Relaxed structures: Pm-3m KHgF3(100) on I4/mmm SnF4(001)

4 cells of KHgF3(100) on 5 of SnF4(001), with [001] along [120]; the film is strained by +0.8% and +0.8% in the plane and −0.3% along its normal. The learned potential PET-MAD placed the film on the substrate, for up to three pairs of terminations. DFT then relaxed up to 6 Å on each side of the interface, with the rest of the substrate held and the rest of the film rigid, and the same atoms of each slab alone.

The interface (160 F, 20 Hg, 20 K and 25 Sn atoms), relaxed in r2SCAN+rVV10:
225
Lattice="4.0647 8.1294 0 -8.1294 4.0647 0 0 0 56" pbc="T T F"
F -4.076 4.065 7.525
F -0.011 4.065 7.525
F -4.076 8.13 7.525
F -0.011 8.13 7.525
F 4.053 8.13 7.525
F -0.002 2.03 9.387
F -6.101 4.061 9.388
Sn -4.068 4.061 9.402
F -2.037 4.061 9.388
Sn -0.004 4.061 9.402
F 2.028 4.061 9.388
F -4.066 6.095 9.387
F -0.002 6.095 9.387
Sn -4.068 8.126 9.402
F -2.037 8.126 9.388
Sn -0.004 8.126 9.402
F 2.028 8.126 9.388
Sn 4.061 8.126 9.402
F -4.066 10.159 9.387
F -0.002 10.159 9.387
F -0.004 0.003 11.293
F -4.069 4.067 11.293
F -0.004 4.067 11.293
F -4.069 8.132 11.293
F -0.004 8.132 11.293
F -2.034 2.034 11.425
F -6.099 6.099 11.425
F -2.034 6.099 11.425
F 2.03 6.099 11.425
F -2.034 10.163 11.425
F -4.065 2.032 13.317
Sn -2.032 2.032 13.317
F 0 2.032 13.317
F -6.097 4.065 13.317
F -2.032 4.065 13.317
F 2.032 4.065 13.317
Sn -6.097 6.097 13.317
F -4.065 6.097 13.317
Sn -2.032 6.097 13.317
F 0 6.097 13.317
Sn 2.032 6.097 13.317
F -2.032 8.129 13.317
F 2.032 8.129 13.317
F -4.065 10.162 13.317
Sn -2.032 10.162 13.317
F 0 0 15.22
F -2.032 2.032 15.217
F -4.065 4.065 15.22
F 0 4.065 15.22
F -6.097 6.097 15.217
F -2.032 6.097 15.217
F 2.032 6.097 15.217
F -4.065 8.129 15.22
F 0 8.129 15.22
F -2.032 10.162 15.217
Sn 0 0 17.12
F -4.065 2.032 17.12
F 0 2.032 17.12
F -6.097 4.065 17.12
Sn -4.065 4.065 17.12
F -2.032 4.065 17.12
Sn 0 4.065 17.12
F 2.032 4.065 17.12
F -4.065 6.097 17.12
F 0 6.097 17.12
Sn -4.065 8.129 17.12
F -2.032 8.129 17.12
Sn 0 8.129 17.12
F 2.032 8.129 17.12
F -4.065 10.162 17.12
F 0 0 19.02
F -2.032 2.032 19.023
F -4.065 4.065 19.02
F 0 4.065 19.02
F -6.097 6.097 19.023
F -2.032 6.097 19.023
F 2.032 6.097 19.023
F -4.065 8.129 19.02
F 0 8.129 19.02
F -2.032 10.162 19.023
F -4.065 2.032 20.923
Sn -2.032 2.032 20.923
F 0 2.032 20.923
F -6.097 4.065 20.923
F -2.032 4.065 20.923
F 2.032 4.065 20.923
Sn -6.097 6.097 20.923
F -4.065 6.097 20.923
Sn -2.032 6.097 20.923
F 0 6.097 20.923
Sn 2.032 6.097 20.923
F -2.032 8.129 20.923
F 2.032 8.129 20.923
F -4.065 10.162 20.923
Sn -2.032 10.162 20.923
F -2.031 2.032 22.823
F -6.096 6.103 22.821
F -2.025 6.101 22.823
F 2.033 6.094 22.822
F -2.023 10.162 22.821
F -0.012 0.009 22.852
F -4.029 4.082 22.852
F -0.004 4.074 22.885
F -4.054 8.132 22.862
F 0.016 8.115 22.879
Sn -8.113 4.068 24.739
F -6.08 4.081 24.748
Sn -4.052 4.075 24.737
Sn -4.049 8.136 24.749
F -4.043 2.043 24.793
F 0.008 2.031 24.816
F -2.016 4.072 24.842
Sn 0.012 4.07 24.772
F -4.058 6.115 24.817
F -6.088 8.124 24.805
F -2.022 8.132 24.821
Sn 0.018 8.139 24.764
F 2.055 8.125 24.839
F -4.058 10.172 24.782
F 0.016 6.095 24.858
F -8.013 4.042 26.627
F -4.077 4.103 26.615
F 0.004 8.147 26.639
F -4.108 8.236 26.632
F 0.038 3.976 26.663
F -1.447 10.5 28.508
F -1.716 1.257 28.615
F -2.761 6.274 28.629
K -4.21 10.086 28.702
K 0.796 2.047 28.755
K -2.844 3.597 28.943
F 1.441 6.506 29.144
K -0.753 7.967 29.146
F -5.704 7.594 30.137
F -7.573 4.062 30.249
F -0.698 3.39 30.344
Hg -3.548 6.76 30.585
Hg 2.36 8.606 30.625
Hg -1.572 10.945 30.634
Hg 0.697 5.118 30.67
F -2.932 9.018 30.675
F -4.176 4.552 31.034
F 0.299 9.609 31.053
F -1.291 6.293 31.275
F 1.714 6.895 31.911
F -1.109 1.234 32.693
K -2.056 3.77 32.658
F -4.002 7.094 32.723
F 0.652 4.259 32.76
K -6.545 5.827 32.833
F -2.05 11.045 32.765
K -4.419 9.76 33.013
K -0.428 7.971 33.064
Hg -1.458 0.8 34.921
F -3.491 1.817 34.921
Hg -5.523 2.833 34.921
F -0.442 2.833 34.921
F -7.556 3.849 34.921
F -4.507 4.865 34.921
Hg 0.574 4.865 34.921
F -1.458 5.881 34.921
Hg -3.491 6.897 34.921
F 1.59 6.897 34.921
F -5.523 7.914 34.921
F -2.475 8.93 34.921
F -1.458 0.8 37.168
F -5.523 2.833 37.168
K -2.475 3.849 37.168
F 0.574 4.865 37.168
K -6.539 5.881 37.168
F -3.491 6.897 37.168
K -0.442 7.914 37.168
K -4.507 9.946 37.168
Hg -1.458 0.8 39.416
F -3.491 1.817 39.416
Hg -5.523 2.833 39.416
F -0.442 2.833 39.416
F -7.556 3.849 39.416
F -4.507 4.865 39.416
Hg 0.574 4.865 39.416
F -1.458 5.881 39.416
Hg -3.491 6.897 39.416
F 1.59 6.897 39.416
F -5.523 7.914 39.416
F -2.475 8.93 39.416
F -1.458 0.8 41.664
F -5.523 2.833 41.664
K -2.475 3.849 41.664
F 0.574 4.865 41.664
K -6.539 5.881 41.664
F -3.491 6.897 41.664
K -0.442 7.914 41.664
K -4.507 9.946 41.664
Hg -1.458 0.8 43.911
F -3.491 1.817 43.911
Hg -5.523 2.833 43.911
F -0.442 2.833 43.911
F -7.556 3.849 43.911
F -4.507 4.865 43.911
Hg 0.574 4.865 43.911
F -1.458 5.881 43.911
Hg -3.491 6.897 43.911
F 1.59 6.897 43.911
F -5.523 7.914 43.911
F -2.475 8.93 43.911
F -1.46 0.796 46.141
F -5.525 2.828 46.141
F 0.572 4.861 46.141
F -3.493 6.893 46.141
K -2.478 3.85 46.266
K -6.543 5.882 46.266
K -0.445 7.915 46.266
K -4.51 9.947 46.266
F -3.503 1.818 48.289
F -0.457 2.836 48.291
F -7.568 3.85 48.289
F -4.522 4.868 48.291
F -1.471 5.883 48.289
F 1.575 6.901 48.291
F -5.536 7.915 48.289
F -2.489 8.933 48.291
Hg -1.472 0.804 48.409
Hg -5.536 2.836 48.409
Hg 0.561 4.869 48.409
Hg -3.504 6.901 48.409

The strained slab of Pm-3m KHgF3(100) alone (60 F, 20 Hg and 20 K atoms), relaxed in r2SCAN+rVV10:
100
Lattice="4.0647 8.1294 0 -8.1294 4.0647 0 0 0 33.6" pbc="T T F"
F -1.935 1.325 6.894
F 0.47 4.165 6.888
F -4.026 7.448 6.897
F -1.529 10.21 6.903
K -2.106 3.895 7.232
K -6.231 6.091 7.235
K -0.082 8.091 7.229
K -4.112 10.006 7.241
F -4.182 4.731 8.537
F -7.353 4.175 8.578
F -1.277 6.229 8.581
F 1.962 6.742 8.603
Hg -1.405 0.876 8.947
Hg -5.434 2.795 8.943
Hg 0.637 4.841 8.941
Hg -3.466 6.976 8.937
F -0.873 3.098 9.518
F -5.714 7.483 9.543
F 0.402 9.48 9.518
F -2.876 9.178 9.551
F -5.369 3.414 11.061
F 0.654 5.456 11.064
F -3.08 6.486 11.06
F 3.074 8.55 11.065
K -6.687 5.724 11.236
K -0.665 7.771 11.203
K -4.774 9.961 11.199
K -2.681 3.863 11.259
Hg -1.462 0.804 13.262
F -3.494 1.82 13.262
Hg -5.526 2.836 13.262
F -0.445 2.836 13.262
F -7.559 3.852 13.262
F -4.51 4.868 13.262
Hg 0.571 4.868 13.262
F -1.461 5.885 13.262
Hg -3.494 6.901 13.262
F 1.587 6.901 13.262
F -5.526 7.917 13.262
F -2.478 8.933 13.262
F -1.462 0.804 15.509
F -5.526 2.836 15.509
K -2.478 3.852 15.509
F 0.571 4.868 15.509
K -6.542 5.885 15.509
F -3.494 6.901 15.509
K -0.445 7.917 15.509
K -4.51 9.949 15.509
Hg -1.462 0.804 17.757
F -3.494 1.82 17.757
Hg -5.526 2.836 17.757
F -0.445 2.836 17.757
F -7.559 3.852 17.757
F -4.51 4.868 17.757
Hg 0.571 4.868 17.757
F -1.461 5.885 17.757
Hg -3.494 6.901 17.757
F 1.587 6.901 17.757
F -5.526 7.917 17.757
F -2.478 8.933 17.757
F -1.462 0.804 20.005
F -5.526 2.836 20.005
K -2.478 3.852 20.005
F 0.571 4.868 20.005
K -6.542 5.885 20.005
F -3.494 6.901 20.005
K -0.445 7.917 20.005
K -4.51 9.949 20.005
Hg -1.462 0.804 22.252
F -3.494 1.82 22.252
Hg -5.526 2.836 22.252
F -0.445 2.836 22.252
F -7.559 3.852 22.252
F -4.51 4.868 22.252
Hg 0.571 4.868 22.252
F -1.461 5.885 22.252
Hg -3.494 6.901 22.252
F 1.587 6.901 22.252
F -5.526 7.917 22.252
F -2.478 8.933 22.252
F -1.463 0.799 24.482
F -5.528 2.832 24.482
F 0.569 4.864 24.482
F -3.496 6.896 24.482
K -2.481 3.853 24.607
K -6.546 5.886 24.607
K -0.449 7.918 24.607
K -4.513 9.95 24.607
F -3.506 1.821 26.63
F -0.46 2.839 26.632
F -7.571 3.854 26.63
F -4.525 4.872 26.632
F -1.474 5.886 26.63
F 1.572 6.904 26.632
F -5.539 7.918 26.63
F -2.493 8.936 26.632
Hg -1.475 0.807 26.75
Hg -5.539 2.84 26.75
Hg 0.558 4.872 26.75
Hg -3.507 6.904 26.75

The interface (160 F, 20 Hg, 20 K and 25 Sn atoms), relaxed in r2SCAN+rVV10:
225
Lattice="4.0647 8.1294 0 -8.1294 4.0647 0 0 0 56" pbc="T T F"
F -4.076 4.065 7.3
F -0.011 4.065 7.3
F -4.076 8.13 7.3
F -0.011 8.13 7.3
F 4.053 8.13 7.3
F -0.002 2.03 9.162
F -6.101 4.061 9.163
Sn -4.068 4.061 9.177
F -2.037 4.061 9.163
Sn -0.004 4.061 9.177
F 2.028 4.061 9.163
F -4.066 6.095 9.162
F -0.002 6.095 9.162
Sn -4.068 8.126 9.177
F -2.037 8.126 9.163
Sn -0.004 8.126 9.177
F 2.028 8.126 9.163
Sn 4.061 8.126 9.177
F -4.066 10.159 9.162
F -0.002 10.159 9.162
F -0.004 0.003 11.068
F -4.069 4.067 11.068
F -0.004 4.067 11.068
F -4.069 8.132 11.068
F -0.004 8.132 11.068
F -2.034 2.034 11.2
F -6.099 6.099 11.2
F -2.034 6.099 11.2
F 2.03 6.099 11.2
F -2.034 10.163 11.2
F -4.065 2.032 13.092
Sn -2.032 2.032 13.092
F 0 2.032 13.092
F -6.097 4.065 13.092
F -2.032 4.065 13.092
F 2.032 4.065 13.092
Sn -6.097 6.097 13.092
F -4.065 6.097 13.092
Sn -2.032 6.097 13.092
F 0 6.097 13.092
Sn 2.032 6.097 13.092
F -2.032 8.129 13.092
F 2.032 8.129 13.092
F -4.065 10.162 13.092
Sn -2.032 10.162 13.092
F 0 0 14.995
F -2.032 2.032 14.992
F -4.065 4.065 14.995
F 0 4.065 14.995
F -6.097 6.097 14.992
F -2.032 6.097 14.992
F 2.032 6.097 14.992
F -4.065 8.129 14.995
F 0 8.129 14.995
F -2.032 10.162 14.992
Sn 0 0 16.895
F -4.065 2.032 16.895
F 0 2.032 16.895
F -6.097 4.065 16.895
Sn -4.065 4.065 16.895
F -2.032 4.065 16.895
Sn 0 4.065 16.895
F 2.032 4.065 16.895
F -4.065 6.097 16.895
F 0 6.097 16.895
Sn -4.065 8.129 16.895
F -2.032 8.129 16.895
Sn 0 8.129 16.895
F 2.032 8.129 16.895
F -4.065 10.162 16.895
F 0 0 18.795
F -2.032 2.032 18.798
F -4.065 4.065 18.795
F 0 4.065 18.795
F -6.097 6.097 18.798
F -2.032 6.097 18.798
F 2.032 6.097 18.798
F -4.065 8.129 18.795
F 0 8.129 18.795
F -2.032 10.162 18.798
F -4.065 2.032 20.698
Sn -2.032 2.032 20.698
F 0 2.032 20.698
F -6.097 4.065 20.698
F -2.032 4.065 20.698
F 2.032 4.065 20.698
Sn -6.097 6.097 20.698
F -4.065 6.097 20.698
Sn -2.032 6.097 20.698
F 0 6.097 20.698
Sn 2.032 6.097 20.698
F -2.032 8.129 20.698
F 2.032 8.129 20.698
F -4.065 10.162 20.698
Sn -2.032 10.162 20.698
F -2.029 2.022 22.589
F -4.109 4.041 22.617
F 0.048 4.085 22.622
F -6.092 6.089 22.59
F -2.033 6.109 22.589
F 2.026 6.104 22.592
F 0.022 8.165 22.628
F -2.035 10.157 22.592
F -4.097 8.19 22.651
F -4.061 12.167 22.755
Sn -4.062 4.075 24.503
F -2.03 4.071 24.478
Sn 0.001 4.082 24.509
F -4.09 6.104 24.472
F 0.002 6.116 24.512
Sn -4.072 8.139 24.537
Sn -0.005 8.147 24.514
F -2.038 8.157 24.497
Sn 0.001 0.016 24.642
F -4.057 2.046 24.606
F 0.014 2.061 24.592
F -6.084 4.057 24.642
F 2.03 4.091 24.637
F 2.019 8.142 24.637
F -4.064 10.163 24.701
F -3.92 4.169 26.377
F -0.115 4.152 26.385
F -3.972 7.953 26.41
F -0.111 8.089 26.393
F -0.006 0.13 26.502
F 2.77 6.101 27.951
F -6.656 6.288 28.14
F -1.907 10.865 28.087
F -2.116 1.448 28.39
Hg -4.976 5.266 28.6
Hg 1.144 7.125 28.624
Hg -2.984 9.226 28.594
Hg -0.99 3.113 28.69
F -3.175 4.405 29.13
F -0.112 4.919 29.167
F -3.866 7.49 29.271
F -0.601 8.019 29.274
K -4.21 2.248 30.657
F -0.337 2.554 30.835
F -5.379 4.763 30.828
F 1.825 6.793 30.822
F -2.703 9.697 30.841
K 1.984 4.042 30.851
K -1.874 6.23 30.88
K -7.918 4.005 31.268
F -1.769 0.961 33.008
F -5.833 2.994 33.008
Hg -0.752 2.994 33.008
F -2.785 4.01 33.008
Hg -4.817 5.026 33.008
F 0.264 5.026 33.008
F -6.849 6.042 33.008
F -3.801 7.058 33.008
Hg 1.28 7.058 33.008
F -0.752 8.075 33.008
Hg -2.785 9.091 33.008
F -4.817 10.107 33.008
K -3.801 1.978 35.255
F -0.752 2.994 35.255
K -7.866 4.01 35.255
F -4.817 5.026 35.255
K -1.769 6.042 35.255
F 1.28 7.058 35.255
K -5.833 8.075 35.255
F -2.785 9.091 35.255
F -1.769 0.961 37.503
F -5.833 2.994 37.503
Hg -0.752 2.994 37.503
F -2.785 4.01 37.503
Hg -4.817 5.026 37.503
F 0.264 5.026 37.503
F -6.849 6.042 37.503
F -3.801 7.058 37.503
Hg 1.28 7.058 37.503
F -0.752 8.075 37.503
Hg -2.785 9.091 37.503
F -4.817 10.107 37.503
K -3.801 1.978 39.751
F -0.752 2.994 39.751
K -7.866 4.01 39.751
F -4.817 5.026 39.751
K -1.769 6.042 39.751
F 1.28 7.058 39.751
K -5.833 8.075 39.751
F -2.785 9.091 39.751
F -1.769 0.961 41.998
F -5.833 2.994 41.998
Hg -0.752 2.994 41.998
F -2.785 4.01 41.998
Hg -4.817 5.026 41.998
F 0.264 5.026 41.998
F -6.849 6.042 41.998
F -3.801 7.058 41.998
Hg 1.28 7.058 41.998
F -0.752 8.075 41.998
Hg -2.785 9.091 41.998
F -4.817 10.107 41.998
K -3.813 1.973 44.076
K -7.877 4.005 44.076
K -1.78 6.037 44.076
K -5.845 8.07 44.076
F -0.737 3.01 44.233
F -4.802 5.042 44.233
F 1.295 7.075 44.233
F -2.77 9.107 44.233
F -1.809 0.985 46.302
F -5.874 3.017 46.302
F -2.813 4.006 46.305
F 0.224 5.049 46.302
F -6.878 6.038 46.305
F -3.841 7.082 46.302
F -0.781 8.071 46.305
F -4.845 10.103 46.305
Hg -0.769 3.005 46.481
Hg -4.833 5.037 46.481
Hg 1.264 7.07 46.481
Hg -2.801 9.102 46.481
K -3.82 1.991 48.037
K -7.885 4.023 48.037
K -1.788 6.055 48.037
K -5.853 8.088 48.037
F -0.808 3.001 48.658
F -4.872 5.033 48.658
F 1.225 7.065 48.658
F -2.84 9.098 48.658

The strained slab of Pm-3m KHgF3(100) alone (60 F, 20 Hg and 20 K atoms), relaxed in r2SCAN+rVV10:
100
Lattice="4.0647 8.1294 0 -8.1294 4.0647 0 0 0 33.6" pbc="T T F"
F -5.872 3.607 6.597
F -2.462 3.745 6.558
F 0.284 5.578 6.564
F -4.546 9.687 6.738
Hg -0.6 3.149 7.02
Hg -4.632 5.134 7.019
Hg 1.435 7.163 7.008
Hg -2.597 9.246 6.99
F -0.674 8.745 7.341
F 2.587 8.746 7.515
F 1.25 2.513 7.562
F -3.5 6.729 7.555
F -1.236 3.341 9.264
F -4.868 4.496 9.255
F 1.069 6.567 9.251
K -5.559 8.38 9.272
F -3.094 9.55 9.258
K -7.552 4.09 9.353
K -3.65 2.124 9.459
K -1.598 5.975 9.519
F -1.772 0.977 11.448
F -5.836 3.01 11.448
Hg -0.756 3.01 11.448
F -2.788 4.026 11.448
Hg -4.82 5.042 11.448
F 0.261 5.042 11.448
F -6.853 6.058 11.448
F -3.804 7.074 11.448
Hg 1.277 7.074 11.448
F -0.756 8.09 11.448
Hg -2.788 9.107 11.448
F -4.82 10.123 11.448
K -3.804 1.993 13.696
F -0.756 3.01 13.696
K -7.869 4.026 13.696
F -4.82 5.042 13.696
K -1.772 6.058 13.696
F 1.277 7.074 13.696
K -5.836 8.09 13.696
F -2.788 9.107 13.696
F -1.772 0.977 15.944
F -5.836 3.01 15.944
Hg -0.756 3.01 15.944
F -2.788 4.026 15.944
Hg -4.82 5.042 15.944
F 0.261 5.042 15.944
F -6.853 6.058 15.944
F -3.804 7.074 15.944
Hg 1.277 7.074 15.944
F -0.756 8.09 15.944
Hg -2.788 9.107 15.944
F -4.82 10.123 15.944
K -3.804 1.993 18.191
F -0.756 3.01 18.191
K -7.869 4.026 18.191
F -4.82 5.042 18.191
K -1.772 6.058 18.191
F 1.277 7.074 18.191
K -5.836 8.09 18.191
F -2.788 9.107 18.191
F -1.772 0.977 20.439
F -5.836 3.01 20.439
Hg -0.756 3.01 20.439
F -2.788 4.026 20.439
Hg -4.82 5.042 20.439
F 0.261 5.042 20.439
F -6.853 6.058 20.439
F -3.804 7.074 20.439
Hg 1.277 7.074 20.439
F -0.756 8.09 20.439
Hg -2.788 9.107 20.439
F -4.82 10.123 20.439
K -3.816 1.989 22.517
K -7.881 4.021 22.517
K -1.783 6.053 22.517
K -5.848 8.086 22.517
F -0.74 3.026 22.674
F -4.805 5.058 22.674
F 1.292 7.091 22.674
F -2.773 9.123 22.674
F -1.812 1.001 24.743
F -5.877 3.033 24.743
F -2.816 4.022 24.746
F 0.22 5.065 24.743
F -6.881 6.054 24.746
F -3.844 7.098 24.743
F -0.784 8.086 24.746
F -4.848 10.119 24.746
Hg -0.772 3.021 24.922
Hg -4.836 5.053 24.922
Hg 1.261 7.085 24.922
Hg -2.804 9.118 24.922
K -3.823 2.007 26.478
K -7.888 4.039 26.478
K -1.791 6.071 26.478
K -5.856 8.104 26.478
F -0.811 3.017 27.099
F -4.875 5.049 27.099
F 1.222 7.081 27.099
F -2.843 9.114 27.099
